Relaxed crystal structures

K3TaSe4 (I-43m), no spin, relaxed in r2SCAN:
{"group": "I-43m", "cell": {"a": 8.042}, "sites": [["K", "6b", 0, 0.5, 0.5], ["Ta", "2a", 0, 0, 0], ["Se", "8c", 0.1731, 0.1731, 0.1731]]}

KTaSe3 (Pna21), relaxed in r2SCAN:
{"group": "Pna2_1", "cell": {"a": 12.743, "b": 7.271, "c": 6.146}, "sites": [["K", "4a", 0.1682, 0.0102, 0], ["Ta", "4a", -0.0226, 0.4704, 0.2759], ["Se", "4a", 0.0794, 0.7391, 0.4774], ["Se", "4a", 0.0752, 0.2502, 0.5041], ["Se", "4a", 0.1703, 0.5043, 0.015]]}

KNbSe3 (Pna21), relaxed in r2SCAN:
{"group": "Pna2_1", "cell": {"a": 12.73, "b": 7.232, "c": 6.157}, "sites": [["K", "4a", 0.1683, 0.013, 0], ["Nb", "4a", -0.0252, 0.4638, 0.2728], ["Se", "4a", 0.0798, 0.7406, 0.4707], ["Se", "4a", 0.0757, 0.2489, 0.5031], ["Se", "4a", 0.1713, 0.5064, 0.0144]]}

KTaSe3 (R3m), relaxed in r2SCAN:
{"group": "R3m", "cell": {"a": 7.208, "c": 9.087}, "sites": [["K", "3a", 0, 0, 0.008], ["Ta", "3a", 0, 0, 0.5607], ["Se", "9b", 0.4937, 0.5063, 0.0063]]}

KTaSe3 (P21/c), relaxed in r2SCAN:
{"group": "P2_1/n", "cell": {"a": 7.32, "b": 6.184, "c": 12.667, "beta": 90.97}, "sites": [["K", "4e", 0.7586, 0.74, 0.922], ["Ta", "4e", 0.1998, -0.0238, 0.7473], ["Se", "4e", 0.477, 0.1765, 0.8391], ["Se", "4e", -0.0206, 0.2116, 0.8231], ["Se", "4e", 0.2475, 0.7005, 0.911]]}

KTaSe3 (P21), relaxed in r2SCAN:
{"group": "P2_1", "cell": {"a": 7.302, "b": 6.148, "c": 7.352, "beta": 120.33}, "sites": [["K", "2a", 0.6828, 0.75, 0.3457], ["Ta", "2a", -0.0544, 0.026, -0.0133], ["Se", "2a", 0.3178, 0.2253, 0.1704], ["Se", "2a", -0.1908, 0.2623, 0.1496], ["Se", "2a", 0.1627, 0.7544, 0.3258]]}

KNbSe3 (P21), relaxed in r2SCAN:
{"group": "P2_1", "cell": {"a": 7.275, "b": 6.161, "c": 7.342, "beta": 120.5}, "sites": [["K", "2a", 0.6863, 0.75, 0.3484], ["Nb", "2a", -0.0629, 0.0239, -0.0171], ["Se", "2a", 0.3192, 0.2188, 0.1665], ["Se", "2a", -0.1904, 0.261, 0.1528], ["Se", "2a", 0.1693, 0.7537, 0.3279]]}

KTaSe3 (P21), relaxed in r2SCAN:
{"group": "P2_1", "cell": {"a": 7.273, "b": 6.149, "c": 12.747, "beta": 90.1}, "sites": [["K", "2a", 0.5109, 0.75, 0.1678], ["K", "2a", 0.9904, 0.7504, 0.6685], ["Ta", "2a", -0.0303, 0.0167, -0.0227], ["Ta", "2a", 0.529, 0.0345, 0.4771], ["Se", "2a", 0.2399, 0.2178, 0.0785], ["Se", "2a", -0.2487, 0.2451, 0.076], ["Se", "2a", 0.007, 0.7559, 0.1703], ["Se", "2a", 0.2621, 0.2353, 0.5799], ["Se", "2a", 0.5022, 0.2731, 0.3294], ["Se", "2a", 0.2493, 0.7619, 0.4259]]}
